Relaxed structures from a DFT study of Ta(NtBu)(NEt2)3 adsorbed on bare Ru(0001)

They can include metastable forms and reference structures, such as a clean host or a free molecule. Learned potentials proposed many of the starting structures, and made any amorphous part.

A slab (C16H39N4Ru100Ta), relaxed in r2SCAN+rVV10 with the first 50 atoms held:
160
Lattice="13.485 0 0 -6.7425 11.6784 0 0 0 30" pbc="T T F"
Ru 0 1.557 5
Ru 2.697 1.557 5
Ru 5.394 1.557 5
Ru 8.091 1.557 5
Ru 10.788 1.557 5
Ru -1.349 3.893 5
Ru 1.349 3.893 5
Ru 4.045 3.893 5
Ru 6.742 3.893 5
Ru 9.44 3.893 5
Ru -2.697 6.229 5
Ru 0 6.229 5
Ru 2.697 6.229 5
Ru 5.394 6.229 5
Ru 8.091 6.229 5
Ru -4.045 8.564 5
Ru -1.349 8.564 5
Ru 1.349 8.564 5
Ru 4.045 8.564 5
Ru 6.742 8.564 5
Ru -5.394 10.9 5
Ru -2.697 10.9 5
Ru 0 10.9 5
Ru 2.697 10.9 5
Ru 5.394 10.9 5
Ru 1.349 0.779 7.126
Ru 4.045 0.779 7.126
Ru 6.742 0.779 7.126
Ru 9.44 0.779 7.126
Ru 12.136 0.779 7.126
Ru 0 3.114 7.126
Ru 2.697 3.114 7.126
Ru 5.394 3.114 7.126
Ru 8.091 3.114 7.126
Ru 10.788 3.114 7.126
Ru -1.349 5.45 7.126
Ru 1.349 5.45 7.126
Ru 4.045 5.45 7.126
Ru 6.742 5.45 7.126
Ru 9.44 5.45 7.126
Ru -2.697 7.786 7.126
Ru 0 7.786 7.126
Ru 2.697 7.786 7.126
Ru 5.394 7.786 7.126
Ru 8.091 7.786 7.126
Ru -4.045 10.121 7.126
Ru -1.349 10.121 7.126
Ru 1.349 10.121 7.126
Ru 4.045 10.121 7.126
Ru 6.742 10.121 7.126
Ru 0.001 1.56 9.239
Ru 8.086 1.561 9.246
Ru 2.687 6.228 9.247
Ru 5.376 6.233 9.207
Ru 8.098 6.216 9.245
Ru -4.043 8.575 9.242
Ru -1.346 8.566 9.248
Ru 4.045 8.57 9.248
Ru -5.394 10.902 9.247
Ru -2.699 10.899 9.249
Ru 2.705 10.887 9.243
Ru 5.396 10.897 9.248
Ru 2.697 1.556 9.25
Ru 5.399 1.576 9.265
Ru 10.787 1.555 9.253
Ru -1.345 3.891 9.267
Ru 1.339 3.893 9.251
Ru 4.061 3.89 9.265
Ru 6.753 3.885 9.269
Ru 9.427 3.905 9.295
Ru -2.707 6.223 9.274
Ru 0.003 6.228 9.256
Ru 1.346 8.564 9.255
Ru 6.736 8.564 9.252
Ru -0.004 10.902 9.252
Ru 4.048 0.74 11.299
Ru 9.458 0.724 11.28
Ru 1.329 0.763 11.296
Ru 6.725 0.757 11.288
Ru 12.163 0.759 11.289
Ru 0.01 3.099 11.291
Ru 2.673 3.121 11.31
Ru 10.823 3.082 11.303
Ru -1.32 5.451 11.32
Ru 1.345 5.471 11.291
Ru 4.041 5.484 11.285
Ru 6.722 5.484 11.297
Ru -2.682 7.819 11.29
Ru 0.022 7.8 11.296
Ru 2.699 7.786 11.305
Ru 5.384 7.784 11.297
Ru 8.067 7.807 11.292
Ru -1.325 10.133 11.292
Ru 1.343 10.093 11.29
Ru 4.06 10.098 11.302
Ru 6.742 10.13 11.301
Ru -4.061 10.154 11.286
Ru 8.182 3.031 11.438
Ru 5.378 3.127 11.432
Ru 9.431 5.519 11.435
H 2.721 2.671 13.246
H 8.672 0.298 13.283
H -1.51 4.916 13.338
H 8.131 7.691 13.294
H -2.689 8.264 13.344
H 3.907 0.831 13.524
N 8.322 3.011 13.546
H 10.87 3.023 13.47
N 5.349 3.304 13.601
Ta 7.244 4.614 13.574
N 9.189 5.869 13.631
H 10.976 1.262 13.684
H 4.196 5.029 13.656
H 6.406 1.557 13.788
H 2.072 4.249 13.853
H 5.1 6.861 13.944
C 2.804 3.461 14.037
H -1.498 6.606 13.953
C 8.902 7.267 13.989
C 10.619 2.186 14.146
C 4.207 4.048 14.158
C -1.782 5.584 14.188
C -3.436 8.242 14.166
H -3.834 9.258 14.234
C 8.692 0.649 14.334
C 5.58 2.033 14.314
C 9.094 2.125 14.442
C 4.461 1.012 14.463
C 10.238 5.384 14.554
H 4.904 0.052 14.741
H 7.702 0.445 14.743
H 10.086 4.325 14.686
H 6.595 8.655 14.724
H 9.418 0.024 14.858
H 2.481 2.91 14.922
H 8.339 7.268 14.93
H 11.214 2.354 15.049
H -1.143 5.234 15.006
N 6.502 5.792 15.049
C 5.454 6.814 14.98
H -2.861 8.034 15.072
H 3.722 1.278 15.218
H 4.413 4.257 15.216
H 5.941 2.265 15.329
H 4.963 8.865 15.329
C 5.848 8.229 15.395
H 10.062 5.845 15.539
H 4.584 6.506 15.581
C 8.855 2.501 15.919
H 7.789 2.522 16.146
H 9.29 3.463 16.184
H 7.95 4.964 16.288
C 7.065 5.604 16.379
H 6.219 8.284 16.421
H 9.319 1.748 16.56
H 7.439 6.557 16.781
H 5.8 3.985 17.078
C 6.12 4.978 17.401
H 5.228 5.59 17.547
H 6.618 4.879 18.368

A slab (C16H39N4Ru100Ta), relaxed in r2SCAN+rVV10 with the first 50 atoms held:
160
Lattice="13.485 0 0 -6.7425 11.6784 0 0 0 30" pbc="T T F"
Ru 0 1.557 5
Ru 2.697 1.557 5
Ru 5.394 1.557 5
Ru 8.091 1.557 5
Ru 10.788 1.557 5
Ru -1.349 3.893 5
Ru 1.349 3.893 5
Ru 4.045 3.893 5
Ru 6.742 3.893 5
Ru 9.44 3.893 5
Ru -2.697 6.229 5
Ru 0 6.229 5
Ru 2.697 6.229 5
Ru 5.394 6.229 5
Ru 8.091 6.229 5
Ru -4.045 8.564 5
Ru -1.349 8.564 5
Ru 1.349 8.564 5
Ru 4.045 8.564 5
Ru 6.742 8.564 5
Ru -5.394 10.9 5
Ru -2.697 10.9 5
Ru 0 10.9 5
Ru 2.697 10.9 5
Ru 5.394 10.9 5
Ru 1.349 0.779 7.126
Ru 4.045 0.779 7.126
Ru 6.742 0.779 7.126
Ru 9.44 0.779 7.126
Ru 12.136 0.779 7.126
Ru 0 3.114 7.126
Ru 2.697 3.114 7.126
Ru 5.394 3.114 7.126
Ru 8.091 3.114 7.126
Ru 10.788 3.114 7.126
Ru -1.349 5.45 7.126
Ru 1.349 5.45 7.126
Ru 4.045 5.45 7.126
Ru 6.742 5.45 7.126
Ru 9.44 5.45 7.126
Ru -2.697 7.786 7.126
Ru 0 7.786 7.126
Ru 2.697 7.786 7.126
Ru 5.394 7.786 7.126
Ru 8.091 7.786 7.126
Ru -4.045 10.121 7.126
Ru -1.349 10.121 7.126
Ru 1.349 10.121 7.126
Ru 4.045 10.121 7.126
Ru 6.742 10.121 7.126
Ru 8.081 1.557 9.25
Ru 4.042 3.891 9.244
Ru 6.743 3.891 9.249
Ru 9.437 3.894 9.24
Ru -0.004 6.229 9.242
Ru 5.395 6.227 9.246
Ru 8.092 6.229 9.247
Ru -1.351 8.566 9.241
Ru 1.348 8.566 9.235
Ru 6.742 8.568 9.247
Ru -2.696 10.905 9.242
Ru -0.001 10.9 9.245
Ru 2.693 10.903 9.243
Ru -0.003 1.559 9.32
Ru 2.674 1.559 9.263
Ru 5.397 1.556 9.257
Ru 10.811 1.556 9.257
Ru -1.339 3.874 9.263
Ru 1.343 3.877 9.267
Ru -2.7 6.237 9.254
Ru 2.704 6.237 9.25
Ru -4.044 8.556 9.251
Ru 4.043 8.554 9.252
Ru -5.406 10.912 9.266
Ru 5.408 10.91 9.266
Ru 4.079 0.782 11.291
Ru 6.733 0.779 11.304
Ru 9.403 0.781 11.287
Ru 2.73 3.135 11.291
Ru 5.404 3.125 11.296
Ru 8.073 3.134 11.289
Ru 10.767 3.134 11.275
Ru 4.072 5.446 11.291
Ru 6.745 5.449 11.302
Ru -1.373 5.484 11.292
Ru 1.374 5.484 11.291
Ru 9.423 5.452 11.293
Ru -2.693 7.778 11.296
Ru -0.008 7.815 11.286
Ru 2.698 7.79 11.281
Ru 5.407 7.768 11.295
Ru 8.083 7.77 11.295
Ru -4.028 10.087 11.284
Ru -1.322 10.117 11.291
Ru 1.322 10.108 11.287
Ru 4.036 10.083 11.29
Ru 6.746 10.077 11.299
Ru 1.398 0.726 11.454
Ru 12.074 0.708 11.475
Ru 0.018 3.217 11.489
H 1.95 5.898 13.22
H 9.479 0.703 13.287
H 10.33 2.28 13.339
H 3.855 9.49 13.277
H -3.408 9.94 13.272
H -1.256 5.443 13.434
H 3.819 0.623 13.514
H 3.033 2.193 13.49
N 1.712 0.577 13.636
N 11.57 0.618 13.65
H -2.137 3.931 13.618
N -0.055 3.708 13.668
H -5.92 10.364 13.734
C 10.281 1.298 13.826
Ta -0.1 1.646 13.909
C 2.995 1.215 13.985
C -1.271 4.475 14.003
H 1.993 3.664 14.125
C 1.43 5.708 14.188
C 3.744 10.052 14.23
H 0.569 6.371 14.253
C -3.9 10.037 14.264
H 2.739 10.473 14.263
H 5.801 10.544 14.264
C -5.138 10.91 14.273
C 1.113 4.247 14.411
C 4.857 11.05 14.46
H -4.177 9.024 14.558
H 2.175 6.031 14.921
H -3.107 10.393 14.923
H 3.813 9.265 14.987
H 8.774 2.042 15.116
C 9.728 1.519 15.223
H -5.472 11.043 15.306
C 3.326 1.41 15.453
H 4.277 1.943 15.521
H 0.937 4.066 15.474
C -1.517 4.817 15.465
H -2.508 5.269 15.543
H 4.871 11.351 15.512
N -0.112 1.626 15.735
H 9.546 0.592 15.767
H 10.405 2.141 15.803
H 2.552 2.005 15.933
H -0.792 5.526 15.866
H 3.425 0.472 15.997
H -1.494 3.912 16.071
C -0.087 1.544 17.182
H 6.821 11.056 17.229
H 1.64 0.214 17.29
H 11.4 0.694 17.401
H 1.69 2.796 17.467
C 0.606 0.246 17.63
H 11.45 2.456 17.569
H 0.158 3.678 17.555
C 11.985 1.53 17.784
C 0.656 2.74 17.805
H 0.604 0.172 18.72
H 12.049 1.43 18.87
H 0.666 2.646 18.894

The free adsorbate (C16H39N4Ta), relaxed in r2SCAN+rVV10:
60
C16H39N4Ta
Ta -0.108 0.173 0.231
C 3.146 -1.839 1.369
C 1.746 -2.335 0.988
C 1.845 -3.309 -0.193
C 1.105 -3.053 2.183
N 0.931 -1.213 0.62
H 3.606 -1.325 0.524
H 3.79 -2.672 1.662
H 3.081 -1.138 2.203
H 2.458 -4.175 0.07
H 2.293 -2.819 -1.058
H 0.851 -3.66 -0.476
H 0.099 -3.386 1.924
H 1.032 -2.376 3.036
H 1.697 -3.922 2.48
C 2.77 0.321 -2.233
C 2.291 1.433 -1.306
N 0.861 1.391 -1.021
C 0.05 2.335 -1.775
C 0.02 2.094 -3.281
H 2.285 0.373 -3.208
H 2.531 -0.646 -1.789
H 3.852 0.377 -2.38
H 2.541 2.413 -1.735
H 2.843 1.361 -0.363
H 0.387 3.365 -1.575
H -0.983 2.285 -1.4
H -0.305 1.074 -3.494
H 1.008 2.237 -3.722
H -0.666 2.791 -3.768
C -3.478 0.575 -2.037
C -2.973 0.258 -0.633
N -1.772 -0.565 -0.593
C -1.947 -1.921 -1.112
C -1.27 -2.136 -2.461
H -3.754 -0.336 -2.57
H -2.709 1.085 -2.621
H -4.363 1.215 -1.992
H -3.778 -0.229 -0.06
H -2.771 1.199 -0.104
H -1.533 -2.634 -0.392
H -3.019 -2.143 -1.192
H -0.199 -1.939 -2.374
H -1.402 -3.164 -2.807
H -1.675 -1.461 -3.217
C -1.618 0.059 3.837
C -0.338 0.686 3.296
N -0.485 1.159 1.924
C -0.947 2.54 1.823
C 0.168 3.562 2.019
H -1.494 -0.255 4.877
H -1.886 -0.815 3.241
H -2.451 0.765 3.795
H 0.468 -0.05 3.326
H -0.03 1.516 3.945
H -1.397 2.707 0.835
H -1.758 2.717 2.544
H -0.217 4.582 1.948
H 0.642 3.448 2.995
H 0.934 3.421 1.253

A slab (C16H39N4Ru100Ta), relaxed in rev-vdW-DF2 with the first 50 atoms held:
160
Lattice="13.5565 0 0 -6.7782 11.7403 0 0 0 30.159" pbc="T T F"
Ru 0 1.565 5.027
Ru 2.711 1.565 5.027
Ru 5.423 1.565 5.027
Ru 8.134 1.565 5.027
Ru 10.845 1.565 5.027
Ru -1.356 3.914 5.027
Ru 1.356 3.914 5.027
Ru 4.066 3.914 5.027
Ru 6.778 3.914 5.027
Ru 9.49 3.914 5.027
Ru -2.711 6.262 5.027
Ru 0 6.262 5.027
Ru 2.711 6.262 5.027
Ru 5.423 6.262 5.027
Ru 8.134 6.262 5.027
Ru -4.066 8.609 5.027
Ru -1.356 8.609 5.027
Ru 1.356 8.609 5.027
Ru 4.066 8.609 5.027
Ru 6.778 8.609 5.027
Ru -5.423 10.958 5.027
Ru -2.711 10.958 5.027
Ru 0 10.958 5.027
Ru 2.711 10.958 5.027
Ru 5.423 10.958 5.027
Ru 1.356 0.783 7.164
Ru 4.066 0.783 7.164
Ru 6.778 0.783 7.164
Ru 9.49 0.783 7.164
Ru 12.2 0.783 7.164
Ru 0 3.131 7.164
Ru 2.711 3.131 7.164
Ru 5.423 3.131 7.164
Ru 8.134 3.131 7.164
Ru 10.845 3.131 7.164
Ru -1.356 5.479 7.164
Ru 1.356 5.479 7.164
Ru 4.066 5.479 7.164
Ru 6.778 5.479 7.164
Ru 9.49 5.479 7.164
Ru -2.711 7.827 7.164
Ru 0 7.827 7.164
Ru 2.711 7.827 7.164
Ru 5.423 7.827 7.164
Ru 8.134 7.827 7.164
Ru -4.066 10.175 7.164
Ru -1.356 10.175 7.164
Ru 1.356 10.175 7.164
Ru 4.066 10.175 7.164
Ru 6.778 10.175 7.164
Ru 0.001 1.568 9.286
Ru 2.71 1.564 9.297
Ru 5.428 1.586 9.314
Ru 8.128 1.571 9.296
Ru 10.844 1.564 9.3
Ru -1.353 3.912 9.312
Ru 1.346 3.915 9.299
Ru 4.083 3.911 9.313
Ru 6.788 3.906 9.322
Ru 9.475 3.926 9.345
Ru 8.141 6.249 9.296
Ru -2.724 6.256 9.323
Ru 0.002 6.261 9.303
Ru 2.701 6.262 9.295
Ru 5.405 6.265 9.256
Ru -4.064 8.62 9.29
Ru -1.355 8.611 9.296
Ru 1.353 8.61 9.3
Ru 4.066 8.615 9.296
Ru 6.772 8.61 9.299
Ru 2.718 10.946 9.291
Ru -5.424 10.961 9.294
Ru -2.714 10.958 9.296
Ru -0.004 10.961 9.298
Ru 5.424 10.955 9.295
Ru 9.51 0.729 11.339
Ru 6.76 0.761 11.349
Ru 4.06 5.513 11.346
Ru -4.081 10.207 11.347
Ru 1.35 10.15 11.35
Ru 4.067 0.748 11.358
Ru 1.338 0.77 11.357
Ru 12.224 0.766 11.351
Ru 0.007 3.116 11.352
Ru 2.684 3.135 11.365
Ru 10.882 3.103 11.362
Ru -1.327 5.48 11.376
Ru 1.35 5.497 11.352
Ru 6.759 5.515 11.363
Ru 0.017 7.84 11.356
Ru 2.712 7.828 11.365
Ru 5.413 7.827 11.357
Ru -2.692 7.861 11.35
Ru 8.108 7.852 11.352
Ru -1.338 10.186 11.353
Ru 4.078 10.156 11.362
Ru 6.777 10.183 11.362
Ru 8.224 3.044 11.511
Ru 5.403 3.144 11.503
Ru 9.482 5.548 11.51
H 2.683 2.744 13.345
H 8.735 0.292 13.372
H -1.519 4.972 13.432
H 8.186 7.735 13.368
H -2.715 8.308 13.452
H 3.926 0.859 13.591
N 8.358 3.024 13.624
H 10.916 3.004 13.561
N 5.361 3.339 13.678
Ta 7.285 4.644 13.653
H 4.202 5.075 13.678
N 9.237 5.9 13.715
H 11.022 1.246 13.832
H 6.433 1.599 13.91
H 2.07 4.313 14.019
H 5.197 6.922 13.975
H -1.508 6.645 14.115
C 8.947 7.302 14.082
C 2.814 3.515 14.158
C 4.221 4.106 14.223
C 10.652 2.186 14.268
C -1.803 5.61 14.311
C -3.463 8.28 14.282
C 8.713 0.651 14.427
C 5.583 2.074 14.415
H -3.867 9.302 14.358
C 4.47 1.036 14.547
C 9.118 2.13 14.54
C 10.28 5.402 14.648
H 4.923 0.071 14.824
H 7.702 0.447 14.806
H 10.125 4.333 14.761
H 6.67 8.716 14.864
H 9.425 0.024 14.986
C 5.503 6.864 15.035
H 8.364 7.292 15.02
H 2.535 2.947 15.058
H -1.175 5.223 15.133
N 6.541 5.826 15.144
H 11.235 2.38 15.184
H -2.891 8.063 15.198
H 3.714 1.287 15.303
H 4.447 4.357 15.276
H 5.917 2.328 15.444
H 4.992 8.92 15.381
C 5.88 8.277 15.489
H 10.084 5.851 15.644
H 4.595 6.555 15.592
C 8.856 2.515 16.014
H 7.779 2.519 16.235
H 9.276 3.495 16.275
H 7.94 4.976 16.443
C 7.065 5.644 16.498
H 6.194 8.32 16.543
H 9.331 1.772 16.672
H 7.454 6.602 16.897
H 5.729 4.064 17.198
C 6.073 5.062 17.51
H 5.189 5.705 17.628
H 6.551 4.966 18.497

A slab (C16H39N4Ru100Ta), relaxed in vdW-DF2 with the first 50 atoms held:
160
Lattice="13.9732 0 0 -6.9866 12.1011 0 0 0 31.086" pbc="T T F"
Ru 0 1.613 5.181
Ru 2.795 1.613 5.181
Ru 5.589 1.613 5.181
Ru 8.384 1.613 5.181
Ru 11.178 1.613 5.181
Ru -1.398 4.034 5.181
Ru 1.398 4.034 5.181
Ru 4.191 4.034 5.181
Ru 6.986 4.034 5.181
Ru 9.782 4.034 5.181
Ru -2.795 6.455 5.181
Ru 0 6.455 5.181
Ru 2.795 6.455 5.181
Ru 5.589 6.455 5.181
Ru 8.384 6.455 5.181
Ru -4.191 8.874 5.181
Ru -1.398 8.874 5.181
Ru 1.398 8.874 5.181
Ru 4.191 8.874 5.181
Ru 6.986 8.874 5.181
Ru -5.589 11.295 5.181
Ru -2.795 11.295 5.181
Ru 0 11.295 5.181
Ru 2.795 11.295 5.181
Ru 5.589 11.295 5.181
Ru 1.398 0.807 7.384
Ru 4.191 0.807 7.384
Ru 6.986 0.807 7.384
Ru 9.782 0.807 7.384
Ru 12.575 0.807 7.384
Ru 0 3.227 7.384
Ru 2.795 3.227 7.384
Ru 5.589 3.227 7.384
Ru 8.384 3.227 7.384
Ru 11.178 3.227 7.384
Ru -1.398 5.647 7.384
Ru 1.398 5.647 7.384
Ru 4.191 5.647 7.384
Ru 6.986 5.647 7.384
Ru 9.782 5.647 7.384
Ru -2.795 8.068 7.384
Ru 0 8.068 7.384
Ru 2.795 8.068 7.384
Ru 5.589 8.068 7.384
Ru 8.384 8.068 7.384
Ru -4.191 10.487 7.384
Ru -1.398 10.487 7.384
Ru 1.398 10.487 7.384
Ru 4.191 10.487 7.384
Ru 6.986 10.487 7.384
Ru 5.577 6.455 9.542
Ru 0.001 1.615 9.572
Ru 2.792 1.613 9.577
Ru 5.594 1.642 9.604
Ru 8.379 1.624 9.588
Ru 11.177 1.619 9.579
Ru -1.4 4.034 9.589
Ru 1.387 4.037 9.58
Ru 4.209 4.031 9.598
Ru 6.996 4.023 9.629
Ru 9.755 4.05 9.641
Ru -2.812 6.446 9.609
Ru 8.387 6.436 9.594
Ru 0.001 6.455 9.584
Ru 2.78 6.459 9.579
Ru -4.19 8.882 9.576
Ru -1.398 8.879 9.58
Ru 1.394 8.878 9.581
Ru 4.189 8.88 9.58
Ru 6.978 8.876 9.582
Ru -5.593 11.299 9.576
Ru -2.798 11.295 9.58
Ru -0.007 11.298 9.583
Ru 2.8 11.283 9.576
Ru 5.589 11.292 9.577
Ru 1.38 0.798 11.7
Ru 4.186 0.775 11.697
Ru 6.972 0.786 11.694
Ru 9.815 0.754 11.673
Ru 12.596 0.805 11.694
Ru -0.002 3.214 11.7
Ru 2.758 3.224 11.688
Ru 11.219 3.21 11.694
Ru -1.366 5.643 11.705
Ru 1.385 5.665 11.697
Ru 4.183 5.689 11.68
Ru -2.771 8.102 11.688
Ru 0.013 8.081 11.699
Ru 2.792 8.071 11.709
Ru 5.585 8.063 11.699
Ru 8.343 8.101 11.689
Ru -4.205 10.516 11.692
Ru -1.388 10.497 11.699
Ru 1.393 10.474 11.697
Ru 4.2 10.471 11.709
Ru 6.985 10.494 11.706
Ru 6.976 5.669 11.752
Ru 8.482 3.117 11.911
Ru 5.527 3.254 11.899
Ru 9.784 5.726 11.902
H 8.556 7.9 13.916
H 2.632 3.119 13.953
H -1.589 5.242 13.98
H -2.825 8.456 14.034
H 8.424 0.339 14.084
H 3.995 1.018 14.086
H 10.86 1.226 14.051
Ta 7.531 4.774 14.142
N 8.535 3.096 14.164
N 5.456 3.498 14.16
H 4.293 5.242 14.161
N 9.535 6.042 14.231
H 6.497 1.742 14.442
H 5.437 7.052 14.498
H 11.223 2.853 14.604
C 9.26 7.461 14.645
C 4.338 4.312 14.74
C 2.904 3.744 14.818
C 10.703 1.933 14.869
C 5.655 2.22 14.92
H 2.195 4.575 14.851
C -1.905 5.715 14.923
H -1.605 6.758 14.9
C -3.545 8.438 14.863
C 4.532 1.163 15.034
H -3.949 9.451 14.956
C 8.571 0.688 15.109
C 9.181 2.125 15.141
H 10.423 4.404 15.174
C 10.565 5.471 15.169
H 4.991 0.203 15.288
H 6.936 8.867 15.309
C 5.751 7.026 15.544
H 7.624 0.619 15.641
H 8.698 7.431 15.58
H 2.283 12.098 15.59
H 2.744 3.127 15.702
H -1.337 5.212 15.714
N 6.792 5.961 15.679
H 3.79 1.391 15.798
H 11.189 1.508 15.753
H 4.628 4.593 15.757
H -2.989 8.211 15.775
H 5.272 9.106 15.829
H 5.962 2.478 15.947
C 6.15 8.464 15.948
H 4.86 6.751 16.125
H 10.326 5.83 16.182
C 8.996 2.635 16.603
H 7.942 2.813 16.823
H 9.559 3.546 16.803
H 6.472 8.536 16.989
H 8.173 5.167 17.05
C 7.283 5.798 17.07
H 9.354 1.87 17.297
H 7.614 6.764 17.472
H 5.967 4.179 17.74
C 6.268 5.18 18.059
H 5.369 5.793 18.151
H 6.72 5.101 19.052
